Relaxed structures from a DFT study of Rh on Si's site in SiGe (F-43m)

They can include metastable forms and reference structures, such as a clean host or a free molecule. Learned potentials proposed many of the starting structures, and made any amorphous part.

A periodic cell (Ge128RhSi127, net moment 1 μB), relaxed in DD-r2SCAN (7.7% exact exchange):
256
Lattice="-11.077 11.077 11.077 11.077 -11.077 11.077 11.077 11.077 -11.077" pbc="T T T"
Ge 11.075 11.074 -8.306
Si 6.925 9.688 -6.922
Si 12.459 9.686 -6.925
Si 9.689 12.461 -6.92
Ge 5.537 8.31 -5.535
Ge 11.075 8.299 -5.542
Ge 8.302 11.075 -5.533
Ge 5.539 13.848 -5.539
Si 4.153 4.157 -4.15
Si 9.692 4.153 -4.152
Si 6.923 6.923 -4.154
Si 12.46 6.918 -4.154
Si 9.691 9.688 -4.156
Si 15.236 4.153 -4.146
Si 4.15 9.698 -4.15
Si 6.915 12.465 -4.146
Ge 2.769 2.77 -2.767
Ge 8.306 2.771 -2.768
Ge 13.847 2.769 -2.766
Ge 5.535 5.545 -2.766
Ge 11.075 5.539 -2.768
Ge 2.764 8.325 -2.758
Ge 8.304 8.31 -2.768
Ge 13.845 8.305 -2.77
Ge 5.523 11.08 -2.754
Ge 11.076 11.075 -2.772
Ge 5.538 16.612 -2.769
Ge 2.77 19.376 -2.765
Si 9.689 1.384 -1.384
Si 15.233 1.385 -1.382
Si 1.386 4.157 -1.382
Si 6.919 4.157 -1.384
Si 12.46 4.154 -1.383
Si 4.149 6.934 -1.38
Si 9.69 6.925 -1.384
Si 15.228 6.922 -1.382
Si 1.368 9.719 -1.369
Si 6.919 9.698 -1.381
Si 12.46 9.692 -1.386
Si 4.13 12.477 -1.361
Si 4.146 17.982 -1.377
Si 1.386 20.763 -1.383
Ge 13.846 0 0.001
Ge 19.388 -0.003 0.004
Ge 0.005 2.771 0.006
Ge 5.536 2.77 0
Ge 11.073 2.77 0
Ge 16.618 2.769 0.003
Ge 2.767 5.545 0.002
Ge 8.302 5.544 0
Ge 13.845 5.537 0.001
Ge 5.527 8.325 0.005
Ge 11.077 8.308 0
Ge 8.309 11.08 0.001
Ge 5.541 13.848 0.005
Ge 2.76 16.588 0.009
Ge 0.001 19.378 0.002
Ge 2.711 11.126 0.058
Si 9.691 -1.385 1.384
Si 15.231 -1.385 1.386
Si 1.384 1.383 1.385
Si 6.92 1.384 1.383
Si 12.461 1.386 1.385
Si 18.002 1.384 1.386
Si -1.383 4.157 1.387
Si 4.151 4.157 1.383
Si 9.688 4.157 1.385
Si 15.234 4.157 1.385
Si 1.384 6.932 1.385
Si 6.916 6.932 1.387
Si 12.461 6.923 1.385
Si -1.37 9.719 1.369
Si 4.138 9.719 1.401
Si 9.693 9.693 1.384
Si 6.925 12.461 1.388
Rh 1.384 12.583 1.385
Si 4.149 15.208 1.398
Si 1.384 17.988 1.385
Si -1.384 20.763 1.387
Ge 0.057 11.126 2.711
Ge 13.846 -2.769 2.769
Ge 5.534 -0.003 2.765
Ge 11.076 0 2.769
Ge 16.618 -0.002 2.77
Ge -2.768 2.77 2.77
Ge 2.763 2.771 2.764
Ge 8.304 2.769 2.767
Ge 13.849 2.77 2.769
Ge 0.001 5.545 2.768
Ge 5.536 5.541 2.768
Ge 11.077 5.537 2.769
Ge -2.759 8.325 2.765
Ge 2.773 8.312 2.773
Ge 8.311 8.308 2.77
Ge 5.55 11.077 2.782
Ge 2.836 13.784 2.836
Ge 0.008 16.588 2.761
Ge 5.539 16.61 2.774
Ge -2.766 19.376 2.771
Ge 2.767 19.378 2.768
Si 6.919 -1.387 4.149
Si 4.142 1.382 4.143
Si 6.919 4.154 4.15
Si -1.381 6.934 4.15
Si 1.4 9.719 4.139
Si -1.362 12.477 4.131
Si 1.398 15.207 4.15
Si -1.378 17.982 4.147
Si 15.229 -4.152 4.156
Si 12.462 -1.383 4.153
Si 9.69 1.385 4.151
Si 15.233 1.384 4.153
Si -4.151 4.157 4.154
Si 1.382 4.157 4.152
Si 12.462 4.154 4.153
Si 4.155 6.924 4.155
Si 9.694 6.922 4.152
Si -4.151 9.698 4.15
Si 6.932 9.689 4.159
Si 4.216 12.452 4.217
Si 4.153 17.996 4.154
Ge 8.313 -5.537 5.541
Ge 13.845 -5.533 5.544
Ge 5.537 -2.771 5.538
Ge 11.076 -2.769 5.535
Ge 2.765 -0.003 5.535
Ge 8.301 -0.001 5.531
Ge 13.845 0.003 5.537
Ge -0.001 2.77 5.537
Ge 5.519 2.771 5.52
Ge 11.075 2.769 5.535
Ge -2.767 5.545 5.536
Ge 2.767 5.541 5.537
Ge 8.305 5.54 5.533
Ge 13.847 5.539 5.537
Ge -5.535 8.31 5.538
Ge 0.004 8.325 5.528
Ge 5.54 8.308 5.54
Ge 11.078 8.305 5.54
Ge -2.755 11.08 5.523
Ge 8.315 11.076 5.545
Ge -5.54 13.848 5.54
Ge 0.004 13.848 5.542
Ge -2.77 16.612 5.538
Ge 2.773 16.609 5.539
Ge 2.782 11.077 5.551
Ge 5.58 13.852 5.581
Si 9.696 -6.923 6.927
Si 6.922 -4.155 6.923
Si 12.459 -4.145 6.93
Si 4.148 -1.388 6.92
Si 9.687 -1.388 6.914
Si 1.382 1.384 6.921
Si 6.895 1.381 6.896
Si 12.458 1.384 6.921
Si -1.385 4.157 6.92
Si 4.149 4.154 6.92
Si 9.686 4.153 6.916
Si 15.23 4.153 6.922
Si -4.154 6.923 6.923
Si 1.386 6.932 6.917
Si 6.923 6.922 6.924
Si 12.462 6.918 6.924
Si -6.923 9.688 6.925
Si -1.382 9.698 6.919
Si 4.158 9.689 6.933
Si 9.697 9.689 6.927
Si -4.147 12.465 6.915
Si 1.387 12.461 6.926
Si 6.95 12.458 6.951
Ge 8.326 -8.306 8.326
Ge 5.54 -5.537 8.313
Ge 11.078 -5.536 8.31
Ge 8.305 -2.769 8.306
Ge 5.531 -0.001 8.302
Ge 11.064 0 8.296
Ge -2.769 2.771 8.307
Ge 2.766 2.769 8.305
Ge 8.265 2.775 8.266
Ge 13.841 2.771 8.305
Ge 0 5.544 8.303
Ge 5.532 5.54 8.306
Ge 11.072 5.532 8.308
Ge -2.769 8.31 8.304
Ge 2.769 8.308 8.312
Ge 8.308 8.306 8.309
Ge -5.534 11.075 8.303
Ge 0 11.08 8.309
Ge 5.544 11.076 8.315
Si 9.629 1.375 9.63
Si 9.703 -9.695 9.704
Si 6.926 -6.923 9.697
Si 9.69 -4.153 9.691
Si 6.913 -1.388 9.687
Si -1.384 1.384 9.69
Si 4.15 1.385 9.69
Si 12.448 4.13 9.697
Si -4.153 4.153 9.693
Si 1.384 4.157 9.689
Si 6.915 4.154 9.687
Si -1.384 6.925 9.69
Si 4.151 6.922 9.694
Si 9.692 6.919 9.693
Si -4.156 9.688 9.692
Si 1.383 9.694 9.694
Si 6.926 9.689 9.697
Si -6.921 12.461 9.69
Ge 11.01 2.707 11.011
Ge 8.309 -5.536 11.079
Ge 5.534 -2.769 11.077
Ge 11.072 -2.765 11.073
Ge 2.768 0 11.077
Ge 8.295 0 11.064
Ge -0.001 2.77 11.074
Ge 5.535 2.769 11.076
Ge -2.768 5.539 11.075
Ge 2.768 5.537 11.078
Ge 8.307 5.532 11.072
Ge -5.543 8.299 11.076
Ge 0 8.308 11.077
Ge 5.539 8.305 11.078
Ge -8.307 11.074 11.076
Ge -2.773 11.075 11.077
Si 9.696 4.131 12.448
Si 6.929 -4.145 12.46
Si 4.152 -1.384 12.463
Si 1.384 1.386 12.462
Si 6.92 1.384 12.458
Si -1.384 4.154 12.461
Si 4.152 4.154 12.463
Si -4.155 6.919 12.461
Si 1.384 6.923 12.462
Si 6.923 6.918 12.463
Si -6.925 9.686 12.46
Ge 5.543 -5.533 13.846
Ge 2.768 -2.769 13.846
Ge 0 0 13.847
Ge 5.536 0.003 13.846
Ge -2.766 2.769 13.848
Ge 2.769 2.77 13.85
Ge 8.304 2.771 13.842
Ge 0 5.537 13.846
Ge 5.536 5.539 13.848
Ge -2.771 8.305 13.845
Si 4.155 -4.152 15.23
Si 1.385 -1.385 15.232
Si -1.382 1.385 15.233
Si 4.152 1.384 15.234
Si -4.147 4.154 15.237
Si 1.384 4.157 15.235
Si 6.921 4.153 15.231
Si -1.383 6.922 15.229
Ge 2.769 -0.002 16.619
Ge 0.002 2.769 16.618
Si 1.386 1.384 18.003
Ge 0.004 -0.003 19.389

A periodic cell (Ge128RhSi127, charge -1), relaxed in DD-r2SCAN (7.7% exact exchange):
256
Lattice="-11.077 11.077 11.077 11.077 -11.077 11.077 11.077 11.077 -11.077" pbc="T T T"
Si 9.694 9.693 -9.694
Ge 8.307 8.314 -8.308
Si 9.687 6.938 -6.917
Ge 8.309 5.541 -5.536
Ge 11.075 8.32 -5.527
Ge 8.304 11.08 -5.538
Ge 5.537 13.849 -5.539
Ge 13.856 5.627 -5.45
Si 6.922 6.922 -4.155
Si 6.914 12.459 -4.155
Si 9.687 4.16 -4.139
Si 15.232 4.167 -4.14
Si 12.459 6.981 -4.095
Si 9.687 9.7 -4.149
Ge 8.306 2.769 -2.763
Ge 13.845 2.772 -2.766
Ge 5.541 5.528 -2.773
Ge 11.075 5.549 -2.757
Ge 8.303 8.309 -2.767
Ge 5.526 11.074 -2.77
Ge 2.771 13.835 -2.765
Ge 8.285 13.849 -2.76
Ge 5.529 16.614 -2.768
Si 9.694 1.383 -1.383
Si 15.228 1.382 -1.384
Si 6.921 4.149 -1.382
Si 12.462 4.158 -1.38
Si 17.999 4.151 -1.379
Si 4.155 6.91 -1.397
Si 9.687 6.928 -1.377
Si 6.913 9.69 -1.387
Si 4.1 12.41 -1.374
Si 9.677 12.465 -1.38
Si 6.878 15.212 -1.366
Si 4.147 17.998 -1.379
Si 1.396 15.186 -1.34
Ge 2.626 10.946 -0.132
Ge 8.307 0 0
Ge 19.384 0 0
Ge 0.001 2.768 0
Ge 5.534 2.768 0.002
Ge 11.078 2.77 0.001
Ge 16.612 2.768 0.002
Ge 2.768 5.536 -0.003
Ge 8.303 5.539 0.003
Ge 13.845 5.544 0.004
Ge 5.526 8.308 -0.003
Ge 11.069 8.316 0.008
Ge 8.288 11.081 0.004
Ge 5.468 13.826 0.02
Ge 2.771 16.611 0.011
Ge 0.004 19.384 0.001
Ge 0.121 13.724 0.122
Si 4.099 9.704 1.333
Si 4.151 -1.384 1.383
Si 9.691 -1.386 1.384
Si 1.388 1.385 1.385
Si 6.922 1.385 1.385
Si 12.465 1.385 1.385
Si 17.999 1.385 1.385
Si -1.383 4.153 1.387
Si 4.151 4.153 1.387
Si 9.691 4.155 1.385
Si 15.234 4.161 1.386
Si 1.383 6.924 1.378
Si 6.914 6.923 1.382
Si 12.459 6.929 1.388
Si -1.324 9.73 1.376
Si 9.677 9.697 1.388
Rh 1.67 12.462 1.385
Si 6.89 12.462 1.385
Si -1.324 15.194 1.394
Si 4.099 15.219 1.436
Si 1.383 18 1.392
Ge 0.121 11.2 2.648
Ge 5.468 11.097 2.75
Ge 2.768 -2.766 2.773
Ge 0.001 0.001 2.77
Ge 5.534 0.001 2.768
Ge 11.078 0 2.768
Ge 16.612 0.002 2.768
Ge -2.77 2.77 2.77
Ge 2.769 2.77 2.775
Ge 8.307 2.77 2.77
Ge 13.846 2.775 2.77
Ge 0.004 5.539 2.768
Ge 5.537 5.538 2.773
Ge 11.071 5.545 2.771
Ge -2.733 8.332 2.754
Ge 2.771 8.312 2.758
Ge 8.285 8.317 2.772
Ge 11.069 11.075 2.772
Ge 8.288 13.842 2.766
Ge -2.748 13.852 2.775
Ge -0.002 16.631 2.793
Ge 5.526 16.615 2.773
Ge 2.626 13.977 2.902
Si 17.999 -1.382 4.149
Si -1.377 6.932 4.15
Si 4.147 6.926 4.149
Si -4.13 9.699 4.148
Si 1.396 9.737 4.11
Si 6.878 9.711 4.135
Si -1.325 12.471 4.118
Si 4.1 12.513 4.143
Si 4.155 -4.141 4.167
Si 1.385 -1.381 4.158
Si 6.921 -1.38 4.152
Si 12.462 -1.389 4.15
Si -1.385 1.385 4.155
Si 4.157 1.386 4.161
Si 9.694 1.387 4.153
Si 15.228 1.387 4.153
Si -4.152 4.157 4.154
Si 1.382 4.154 4.16
Si 6.925 4.154 4.158
Si 12.459 4.159 4.154
Si 9.68 6.93 4.155
Si 12.458 9.689 4.158
Si 9.677 12.458 4.15
Si -4.146 15.228 4.152
Si 6.913 15.233 4.157
Si 1.375 15.362 4.286
Ge 5.541 -2.759 5.543
Ge 11.075 -2.78 5.527
Ge 16.618 -2.774 5.528
Ge 2.768 0.004 5.544
Ge 8.306 0 5.532
Ge 13.845 -0.003 5.536
Ge -0.006 2.771 5.545
Ge 5.548 2.768 5.548
Ge 11.081 2.768 5.54
Ge -2.766 5.546 5.536
Ge 2.772 5.539 5.54
Ge 8.311 5.536 5.546
Ge 13.849 5.54 5.539
Ge -5.525 8.314 5.533
Ge 0.012 8.336 5.511
Ge 5.529 8.309 5.537
Ge 11.074 8.3 5.547
Ge -2.734 11.092 5.515
Ge 2.771 11.088 5.535
Ge 8.285 11.074 5.529
Ge -5.53 13.842 5.534
Ge 5.526 13.85 5.539
Ge -0.002 13.87 5.554
Si 6.922 -4.153 6.925
Si 12.459 -4.212 6.865
Si 4.156 -1.375 6.933
Si 9.687 -1.391 6.908
Si 15.232 -1.397 6.91
Si 1.382 1.388 6.929
Si 6.941 1.387 6.936
Si 12.46 1.378 6.924
Si 9.7 4.149 6.932
Si 15.224 4.149 6.925
Si -1.397 4.155 6.93
Si 4.159 4.155 6.928
Si -4.156 6.921 6.925
Si 1.384 6.937 6.91
Si 6.921 6.925 6.922
Si 12.461 6.91 6.937
Si -6.918 9.692 6.919
Si -1.377 9.697 6.914
Si 4.147 9.698 6.921
Si 9.68 9.692 6.917
Si -4.136 12.46 6.911
Si 1.383 12.468 6.923
Si 6.914 12.465 6.924
Ge 13.856 -2.857 8.22
Ge 11.075 -5.55 8.297
Ge 5.541 -5.534 8.319
Ge 8.309 -2.772 8.305
Ge 2.771 -2.729 8.348
Ge -0.008 0.008 8.316
Ge 5.547 0.004 8.313
Ge 11.075 -0.024 8.292
Ge 2.771 2.771 8.312
Ge 8.343 2.754 8.332
Ge -0.003 5.546 8.3
Ge 5.552 5.532 8.314
Ge 11.089 5.51 8.336
Ge -8.305 8.307 8.306
Ge -2.766 8.31 8.301
Ge 2.772 8.306 8.308
Ge 8.311 8.3 8.311
Ge -5.529 11.078 8.299
Ge 0.004 11.078 8.307
Ge 5.537 11.074 8.309
Ge 11.071 11.075 8.301
Ge 8.304 13.843 8.308
Si 12.452 -1.516 9.561
Si 9.692 -9.693 9.692
Si 12.462 -6.927 9.689
Si 9.687 -4.169 9.687
Si 4.156 -4.145 9.703
Si 1.379 -1.359 9.718
Si 6.931 -1.382 9.695
Si 4.161 1.389 9.697
Si 9.752 1.375 9.729
Si 6.947 4.147 9.699
Si 1.381 4.158 9.689
Si -1.397 6.917 9.692
Si 4.159 6.919 9.692
Si 9.7 6.914 9.697
Si -4.152 9.692 9.689
Si 1.382 9.687 9.692
Si 6.925 9.689 9.692
Si 12.459 9.692 9.687
Si -6.92 12.46 9.686
Ge 8.307 -5.545 11.078
Ge 5.547 -2.765 11.082
Ge 11.076 -2.784 11.054
Ge 2.773 0.012 11.089
Ge 8.329 -0.006 11.071
Ge -0.008 2.771 11.075
Ge 5.554 2.766 11.08
Ge -2.792 5.529 11.074
Ge 2.771 5.535 11.076
Ge 8.344 5.514 11.092
Ge -5.54 8.308 11.074
Ge -0.006 8.301 11.076
Ge 5.548 8.298 11.079
Ge -8.308 11.077 11.071
Ge 2.769 11.071 11.077
Si 6.941 -4.141 12.464
Si 4.161 -1.38 12.466
Si 1.379 1.385 12.462
Si 6.948 1.385 12.462
Si -1.4 4.15 12.458
Si 4.161 4.149 12.458
Si -4.163 6.924 12.465
Si 1.382 6.917 12.459
Si 6.941 6.91 12.46
Si 4.157 9.685 12.46
Ge 5.548 -5.529 13.845
Ge 2.771 -2.766 13.848
Ge 5.554 0.003 13.844
Ge 2.773 2.757 13.834
Ge -0.008 5.53 13.838
Ge 5.547 5.534 13.842
Ge -2.774 8.307 13.844
Ge 2.768 8.302 13.842
Si 4.159 -4.149 15.232
Si 4.161 1.38 15.226
Si 1.379 4.129 15.206
Si -1.39 6.918 15.223
Si 4.156 6.914 15.221
Ge 2.771 -0.001 16.612
Ge -0.008 2.761 16.608
Ge -2.774 5.537 16.614
Ge 2.771 5.498 16.575
Si 1.382 1.381 17.994
Si -1.39 4.146 17.996
Si 4.156 4.144 17.991
Ge 2.768 2.765 19.379

A periodic cell (Ge128RhSi127, charge +1), relaxed in r2SCAN:
256
Lattice="-11.0935 11.0935 11.0935 11.0935 -11.0935 11.0935 11.0935 11.0935 -11.0935" pbc="T T T"
Si 9.706 9.708 -9.706
Ge 8.319 8.323 -8.319
Si 9.702 6.939 -6.929
Si 15.25 6.934 -6.936
Si 6.931 9.709 -6.932
Ge 8.319 5.547 -5.546
Ge 5.546 8.32 -5.547
Ge 11.092 8.323 -5.546
Ge 8.317 11.092 -5.544
Si 4.157 4.161 -4.158
Si 9.702 4.164 -4.154
Si 15.25 4.157 -4.159
Si 6.931 6.935 -4.158
Si 12.474 6.931 -4.162
Si 9.705 9.709 -4.158
Si 6.93 12.486 -4.158
Si 4.163 15.258 -4.165
Ge 2.772 2.772 -2.773
Ge 8.319 2.774 -2.771
Ge 13.866 2.773 -2.77
Ge 19.41 2.774 -2.776
Ge 5.546 5.547 -2.773
Ge 11.092 5.548 -2.771
Ge 2.778 8.322 -2.771
Ge 8.319 8.32 -2.773
Ge 13.867 8.318 -2.776
Ge 5.544 11.088 -2.771
Si 4.161 1.388 -1.388
Si 9.706 1.387 -1.385
Si 15.253 1.386 -1.385
Si 1.385 4.158 -1.387
Si 6.931 4.161 -1.384
Si 12.479 4.161 -1.385
Si 18.024 4.158 -1.388
Si 4.157 6.932 -1.384
Si 9.705 6.936 -1.384
Si 15.251 6.931 -1.388
Si 6.934 9.709 -1.384
Si 12.478 9.705 -1.388
Si 4.158 12.498 -1.385
Si 1.404 15.252 -1.385
Ge 2.774 0 -0.001
Ge 8.319 0 0.001
Ge 13.867 -0.001 0
Ge 19.413 0.001 0.001
Ge 5.546 2.772 0.001
Ge 11.092 2.775 0
Ge 16.64 2.773 0.001
Ge 2.772 5.543 0.001
Ge 8.317 5.549 -0.001
Ge 13.866 5.547 0.001
Ge 5.544 8.322 -0.005
Ge 11.094 8.32 0.001
Ge 2.766 11.1 0.007
Ge 8.323 11.094 0.001
Ge 0.006 13.86 0.007
Ge 5.556 13.869 -0.002
Ge 2.775 16.65 -0.002
Ge 0 19.417 0.001
Si 4.16 -1.385 1.386
Si 15.255 -1.389 1.389
Si 1.386 1.387 1.387
Si 6.933 1.387 1.387
Si 12.479 1.387 1.387
Si 18.026 1.387 1.387
Si -1.388 4.158 1.386
Si 4.16 4.158 1.387
Si 9.704 4.162 1.389
Si 15.255 4.162 1.385
Si 1.386 6.929 1.387
Si 6.93 6.936 1.393
Si 12.479 6.933 1.387
Si 4.158 9.709 1.405
Si 9.708 9.706 1.388
Rh 1.386 12.48 1.387
Si 6.937 12.48 1.387
Si -1.386 15.252 1.405
Si 4.158 15.252 1.369
Si 1.386 18.031 1.387
Ge 2.772 -2.77 2.773
Ge 8.317 -2.776 2.775
Ge 13.866 -2.773 2.773
Ge -0.002 0 2.775
Ge 5.546 0.001 2.773
Ge 11.092 -0.001 2.773
Ge 16.64 0 2.773
Ge -2.774 2.772 2.773
Ge 2.774 2.773 2.775
Ge 8.319 2.773 2.773
Ge 13.867 2.775 2.773
Ge 0 5.543 2.773
Ge 5.547 5.544 2.774
Ge 11.093 5.547 2.773
Ge -2.772 8.322 2.779
Ge 2.774 8.311 2.775
Ge 8.322 8.319 2.774
Ge 0.006 11.1 2.767
Ge 5.555 11.092 2.775
Ge 2.766 13.86 2.766
Ge -0.002 16.65 2.775
Ge 5.544 16.638 2.779
Si 15.251 -4.158 4.161
Si 1.385 -1.385 4.161
Si 6.931 -1.388 4.158
Si 12.479 -1.387 4.158
Si -1.389 1.388 4.162
Si 4.161 1.385 4.162
Si 9.705 1.386 4.159
Si 15.253 1.387 4.159
Si -4.159 4.161 4.158
Si 1.387 4.158 4.161
Si 6.935 4.158 4.161
Si 12.48 4.161 4.159
Si -1.385 6.932 4.158
Si 4.163 6.928 4.164
Si 9.708 6.931 4.161
Si 1.404 9.709 4.158
Si 6.938 9.703 4.164
Si -1.385 12.498 4.158
Si 4.157 12.462 4.158
Si -4.166 15.258 4.164
Si 1.368 15.252 4.158
Si 6.934 15.251 4.158
Ge 8.319 -5.547 5.547
Ge 13.867 -5.544 5.549
Ge 5.546 -2.773 5.547
Ge 11.092 -2.774 5.544
Ge 2.772 0.001 5.547
Ge 8.319 -0.001 5.544
Ge 13.866 0 5.544
Ge 0 2.772 5.547
Ge 5.549 2.774 5.549
Ge 11.093 2.773 5.544
Ge 16.64 2.774 5.544
Ge -2.774 5.547 5.547
Ge 2.773 5.544 5.548
Ge 8.319 5.547 5.547
Ge 13.867 5.548 5.544
Ge -5.547 8.32 5.547
Ge -0.006 8.322 5.545
Ge 5.547 8.319 5.548
Ge 11.092 8.318 5.549
Ge -2.772 11.088 5.545
Ge 8.322 11.093 5.548
Ge 5.544 13.872 5.545
Ge 2.778 16.638 5.545
Ge 2.774 11.092 5.556
Ge -0.002 13.869 5.556
Si 6.931 -4.162 6.932
Si 12.474 -4.158 6.936
Si 4.157 -1.388 6.932
Si 9.702 -1.391 6.928
Si 15.25 -1.384 6.933
Si 1.386 1.387 6.934
Si 6.935 1.381 6.936
Si 12.479 1.387 6.929
Si -1.385 4.161 6.931
Si 4.16 4.158 6.936
Si 9.709 4.157 6.933
Si -4.159 6.935 6.932
Si 1.392 6.936 6.931
Si 6.934 6.932 6.935
Si 12.485 6.931 6.936
Si -6.933 9.709 6.931
Si -1.385 9.709 6.935
Si 4.163 9.703 6.939
Si 9.708 9.706 6.936
Si -4.159 12.486 6.931
Si 1.386 12.48 6.938
Si 6.93 12.474 6.931
Ge 5.546 -5.547 8.32
Ge 11.092 -5.549 8.319
Ge 8.319 -2.774 8.32
Ge 0 0 8.32
Ge 5.543 -0.001 8.319
Ge 11.091 -0.002 8.311
Ge -2.771 2.774 8.319
Ge 2.772 2.773 8.32
Ge 8.321 2.779 8.322
Ge 13.868 2.775 8.311
Ge -5.547 5.547 8.32
Ge -0.002 5.549 8.318
Ge 5.546 5.547 8.32
Ge 11.087 5.545 8.322
Ge -8.32 8.323 8.319
Ge -2.774 8.32 8.32
Ge 2.773 8.319 8.323
Ge 8.319 8.32 8.32
Ge -5.545 11.092 8.318
Ge 0 11.094 8.324
Ge 5.547 11.093 8.323
Si 9.702 -4.166 9.703
Si 6.927 -1.391 9.703
Si 12.461 -1.385 9.709
Si -1.386 1.387 9.706
Si 4.158 1.386 9.706
Si 9.708 1.368 9.709
Si -4.155 4.164 9.703
Si 1.388 4.162 9.705
Si 6.932 4.157 9.71
Si -6.93 6.939 9.703
Si -1.385 6.935 9.706
Si 4.161 6.931 9.709
Si 9.709 6.934 9.71
Si -9.707 9.708 9.706
Si -4.159 9.709 9.706
Si 1.387 9.706 9.709
Si 6.935 9.706 9.709
Si 9.704 12.478 9.705
Ge 11.092 -8.32 11.092
Ge 8.319 -5.549 11.093
Ge 5.543 -2.774 11.093
Ge 11.091 -2.783 11.092
Ge 2.773 -0.001 11.092
Ge 8.31 -0.002 11.092
Ge -0.001 2.775 11.092
Ge 5.543 2.773 11.094
Ge -2.771 5.548 11.093
Ge 2.772 5.547 11.094
Ge 8.321 5.545 11.088
Ge -5.547 8.323 11.093
Ge 0 8.32 11.094
Ge 5.549 8.318 11.093
Si 6.935 -4.158 12.475
Si 4.158 -1.387 12.48
Si 9.708 -1.385 12.462
Si 1.386 1.387 12.48
Si 6.928 1.387 12.48
Si -1.386 4.161 12.48
Si 4.158 4.161 12.481
Si -4.163 6.931 12.475
Si 1.386 6.933 12.48
Si 6.935 6.931 12.486
Si -1.389 9.705 12.479
Ge 5.549 -5.544 13.868
Ge 2.772 -2.773 13.867
Ge -0.001 -0.001 13.868
Ge 5.543 0 13.866
Ge -2.771 2.773 13.866
Ge 2.773 2.775 13.868
Ge 8.31 2.775 13.869
Ge 0 5.547 13.867
Ge 5.543 5.548 13.868
Si 4.16 -4.158 15.251
Si 1.388 -1.389 15.256
Si 6.932 -1.384 15.251
Si -1.386 1.386 15.254
Si 4.158 1.387 15.254
Si 1.384 4.162 15.255
Si -1.388 6.931 15.251
Ge 2.772 0 16.64
Ge 0 2.773 16.64
Ge 5.543 2.774 16.641
Si 1.386 1.387 18.027
Si -1.388 4.158 18.025
Ge 0 0.001 19.414
